Relaxed surfaces of HfNAt (Pmmn)

Miller indices refer to the conventional cell with roughly a = 3.8 Å, b = 4.1 Å, c = 9.8 Å. A slab's termination, or an adsorbate's site, needn't be the most stable one. Unless it was free, the lattice is the bulk crystal's, which may come from another functional.

A (001) slab (4 At, 4 Hf and 4 N atoms), relaxed in r2SCAN+rVV10:
12
Lattice="3.758 0 0 0 4.1035 0 0 0 31.1848" pbc="T T F"
At 2.818 1.026 7.582
Hf 0.939 1.026 9.957
N 0.939 3.078 10.528
N 2.818 1.026 11.013
Hf 2.818 3.078 11.584
At 0.939 3.078 13.959
At 2.818 1.026 17.226
Hf 0.939 1.026 19.601
N 0.939 3.078 20.172
N 2.818 1.026 20.656
Hf 2.818 3.078 21.228
At 0.939 3.078 23.603

A (001) slab (6 At, 6 Hf and 6 N atoms), relaxed in r2SCAN+rVV10 with the first 6 atoms held:
18
Lattice="3.758 0 0 0 4.1035 0 0 0 40.9724" pbc="T T F"
At 2.818 1.026 17.288
Hf 0.939 1.026 19.67
N 0.939 3.078 20.248
N 2.818 1.026 20.725
Hf 2.818 3.078 21.302
At 0.939 3.078 23.685
At 2.818 1.026 7.639
Hf 0.939 1.026 10.014
N 0.939 3.078 10.586
N 2.818 1.026 11.071
Hf 2.818 3.078 11.643
At 0.939 3.078 14.021
At 2.818 1.026 26.951
Hf 0.939 1.026 29.33
N 0.939 3.078 29.902
N 2.818 1.026 30.386
Hf 2.818 3.078 30.959
At 0.939 3.078 33.333
